Relaxed surfaces of La2NiCuO5 (C2/c)

Miller indices refer to the conventional cell with roughly a = 8.0 Å, b = 7.9 Å, c = 7.5 Å, beta = 93.0°. A slab's termination, or an adsorbate's site, needn't be the most stable one. Unless it was free, the lattice is the bulk crystal's, which may come from another functional.

A (011) slab (8 Cu, 16 La, 8 Ni and 40 O atoms), relaxed in r2SCAN+U:
72
Lattice="7.9175 0 0 -0.689 10.8801 0 0 0 26.168" pbc="T T F"
O 7.647 1.866 8.022
O 3.724 3.423 8.244
O 7.341 7.155 8.225
La 1.625 2.835 8.945
Ni 7.811 0.199 9.029
La 5.794 2.757 9.042
O 2.076 0.439 9.133
O 1.502 5.497 9.143
Cu 7.493 5.464 9.13
La 1.371 7.932 9.15
La 5.506 8.121 9.121
O 5.013 10.685 9.096
Cu 3.162 10.848 9.1
Ni 3.581 5.194 9.194
O 5.605 5.349 9.435
O 3.529 7.081 9.752
O -0.226 3.878 10.241
O -0.46 9.226 10.162
O 2.971 9.625 10.54
O 7.656 0.894 10.8
O 3.347 4.206 10.914
O 5.477 2.595 11.522
O 1.19 7.587 11.601
Ni 3.28 7.905 11.601
O 5.355 8.238 11.619
La 1.096 10.785 11.638
Cu 7.235 7.963 11.692
La 5.012 10.734 11.701
Cu 3.584 2.54 11.777
Ni 7.54 2.521 11.828
La 1.393 5.139 11.818
La 5.447 5.149 11.846
O 1.695 2.454 12.073
O 3.85 0.904 12.715
O 7.387 4.113 12.935
O 3.504 6.248 12.95
O 6.995 6.78 13.218
O 3.111 8.914 13.233
O 7.337 1.243 13.453
O 0.886 10.573 14.095
La 5.051 7.879 14.322
Ni 2.958 10.506 14.34
La 1.188 7.889 14.35
Cu 6.914 10.488 14.391
La 1.485 2.242 14.53
La 5.486 2.293 14.467
O 5.143 4.789 14.549
Cu 3.263 5.064 14.476
Ni 7.218 5.123 14.567
O 1.391 5.44 14.567
O 5.021 10.432 14.646
O 7.151 8.821 15.254
O 3.531 1.254 15.368
O 7.527 3.402 15.628
O 2.807 9.149 15.927
O 3.041 3.801 16.006
O 6.969 5.947 16.416
O 4.894 7.679 16.733
O 1.193 1.709 17.035
La 4.993 4.907 17.047
La 1.21 5.095 17.018
O 1.079 7.531 17.025
Cu 3.006 7.564 17.038
Ni 6.917 7.834 16.974
Ni 3.376 1.948 17.139
Cu 7.336 2.18 17.068
O 5.485 2.343 17.072
La 4.704 10.271 17.126
La 0.955 10.192 17.223
O 3.157 5.872 17.943
O 6.774 9.604 17.924
O 3.54 0.281 18.146

A (001) slab (8 Cu, 16 La, 8 Ni and 40 O atoms), relaxed in r2SCAN+U with the first 28 atoms held:
72
Lattice="5.6131 0 0 -0.0584 11.226 0 0 0 30.5731" pbc="T T F"
O 0.951 0.532 12.082
O 0.921 6.145 12.082
O 0.521 3.19 12.178
O 0.492 8.803 12.178
La 4.842 1.874 13.714
La 2.005 4.665 13.703
O 4.378 5.112 13.708
La 4.813 7.487 13.714
La 1.976 10.278 13.703
O 4.349 10.725 13.708
O 0.696 3.366 15.239
O 0.667 8.979 15.239
O 3.356 2.95 15.335
O 3.327 8.563 15.335
Cu 1.82 1.83 15.563
Ni 4.612 4.636 15.563
Cu 1.791 7.443 15.563
Ni 4.583 10.249 15.563
O 0.284 0.709 15.792
O 0.255 6.322 15.792
O 2.944 0.294 15.888
O 2.915 5.907 15.888
La 4.412 1.785 17.413
O 4.846 4.16 17.418
La 1.606 4.607 17.423
La 4.382 7.398 17.413
O 4.817 9.773 17.418
La 1.577 10.22 17.423
Cu 1.979 2.192 8.137
Cu 2.423 7.755 8.17
O 1.154 3.808 8.327
Ni 5.367 5.287 8.297
Ni 4.676 10.891 8.297
O 3.712 6.398 8.445
O 3.37 9.319 8.391
O 0.682 0.887 8.492
O 3.447 1.11 8.563
O 0.946 6.783 8.739
O 4.704 4.507 9.889
O 5.386 10.199 9.925
La 2.313 5.089 10.003
La 4.85 7.904 10.036
La 2.123 10.73 9.981
La 5.002 2.209 10.063
O 3.624 0.902 11.522
O 3.588 6.575 11.576
O 3.165 9.222 11.681
O 3.2 3.544 11.834
Cu 2.081 2.042 11.895
Ni 4.844 4.85 11.863
Cu 2.032 7.686 11.861
Ni 4.85 10.469 11.85
O 2.7 3.134 19.004
O 2.683 8.729 19.023
O 3.214 0.418 19.05
O 3.24 6.036 19.099
Ni 4.466 4.32 19.342
Cu 1.648 7.109 19.339
Ni 4.403 9.915 19.324
Cu 1.604 1.51 19.403
O 0.008 8.218 19.411
O 0.549 5.513 19.506
O 5.589 2.575 19.595
O 0.486 11.107 19.56
La 1.673 9.575 21.042
La 4.314 1.193 21.056
La 1.871 4.07 21.052
La 4.696 6.875 21.084
O 3.998 10.025 21.346
O 4.13 4.591 21.373
O 2.214 1.875 21.624
O 1.287 7.431 21.734

A (101) slab (10 Cu, 20 La, 10 Ni and 50 O atoms), relaxed in r2SCAN+U:
90
Lattice="7.9587 0 0 0 11.3625 0 0 0 28.5632" pbc="T T F"
O 7.925 1.955 8.208
O 4.027 9.517 8.543
O 1.92 5.39 8.922
O 5.917 6.264 8.9
Cu 7.891 5.799 8.989
Ni 3.887 5.828 9.122
Ni 7.913 0.255 9.212
La 5.938 2.671 9.22
La 1.673 2.964 9.234
La 5.93 8.562 9.232
La 1.926 8.809 9.247
O 1.963 11.156 9.216
Cu 3.895 11.35 9.15
O 5.819 0.276 9.38
O 7.567 4.172 10.005
O 7.734 9.841 9.991
O 3.63 1.671 10.074
O 4.377 4.353 10.205
O 0.248 7.243 10.218
O 3.551 7.182 10.49
O 0.191 1.262 10.964
Ni 3.939 3.035 11.637
La 5.946 5.662 11.551
La 1.753 5.847 11.607
O 5.837 8.218 11.644
Ni 7.931 8.696 11.64
O 2.09 9.145 11.633
La 2.137 0.23 11.714
O 1.875 3.421 11.702
Cu 3.957 8.655 11.672
La 6.042 0.163 11.806
O 5.969 2.58 11.771
Cu 7.9 2.973 11.793
O 7.63 4.524 12.881
O 0.441 7.349 12.943
O 4.273 10.131 12.85
O 3.544 1.658 12.966
O 4.304 4.473 13.141
O 7.615 10.126 13.134
Cu 0 0.316 14.282
Ni 3.979 0.316 14.282
O 6.088 0.768 14.265
La 2.088 3.234 14.267
La 6.048 3.18 14.303
O 2.097 5.593 14.266
Ni 0 5.997 14.282
Cu 3.979 5.997 14.282
O 5.862 6.401 14.298
La 1.911 8.814 14.26
La 5.871 8.76 14.296
O 1.871 11.226 14.298
O 0.344 1.868 15.429
O 3.654 7.521 15.422
O 7.517 4.645 15.621
O 4.415 10.336 15.598
O 3.686 1.863 15.713
O 0.329 7.47 15.683
La 5.822 0.402 16.849
La 1.917 0.468 16.757
Cu 0.058 9.021 16.77
O 1.989 9.414 16.792
O 5.869 2.849 16.93
Ni 0.028 3.298 16.923
Cu 4.002 3.339 16.891
O 2.121 3.776 16.919
O 6.084 8.573 16.862
Ni 4.02 8.959 16.926
La 6.206 6.147 16.956
La 2.013 6.332 17.013
O 7.768 10.732 17.599
O 4.407 4.812 18.074
O 7.71 4.751 18.345
O 3.582 7.642 18.358
O 4.329 10.323 18.489
O 0.225 2.153 18.572
O 0.392 7.823 18.558
O 2.14 0.356 19.184
O 5.996 0.838 19.348
La 6.033 3.186 19.316
La 2.029 3.432 19.331
La 6.286 9.03 19.329
La 2.021 9.323 19.343
Ni 0.046 0.377 19.351
Cu 4.064 0.644 19.413
Ni 4.072 6.167 19.441
Cu 0.068 6.195 19.574
O 6.039 6.604 19.641
O 2.042 5.73 19.663
O 3.932 2.477 20.02
O 0.034 10.039 20.355

A (110) slab (4 Cu, 8 La, 4 Ni and 20 O atoms), relaxed in r2SCAN+U with the first 14 atoms held:
36
Lattice="5.6131 0 0 -0.4859 7.4346 0 0 0 26.4652" pbc="T T F"
La 5.383 1.664 11.832
Cu 2.549 3.533 11.91
Cu 2.306 7.25 11.91
La -0.285 5.402 11.987
O 1.256 0.117 13.013
O 4.091 3.282 13.044
O 3.916 0.24 13.421
O 1.437 3.862 13.433
O 4.893 5.553 14.357
La 2.607 1.858 14.617
Ni 0 0 14.71
Ni -0.243 3.717 14.71
La 2.52 5.577 14.803
O 0.234 1.882 15.063
O 1.735 3.397 8.066
O 3.49 7.235 8.172
La 2.649 1.527 8.989
Ni 0.046 3.428 9.139
La 2.589 5.212 9.084
O 4.961 5.231 9.084
Ni 5.017 7.079 9.24
O 0.152 1.48 9.398
O 1.135 6.906 10.284
O 3.691 3.152 10.387
O 0.991 3.703 10.868
O 3.87 6.998 10.911
O 1.189 7.114 15.798
O 3.765 3.562 15.911
O 4.383 0.028 16.661
O 1.214 4.155 16.704
La -0.112 2.169 17.467
Cu 2.867 3.972 17.54
Cu 2.826 0.359 17.596
La -0.128 5.988 17.589
O 1.221 0.559 18.463
O 4.383 4.042 18.503
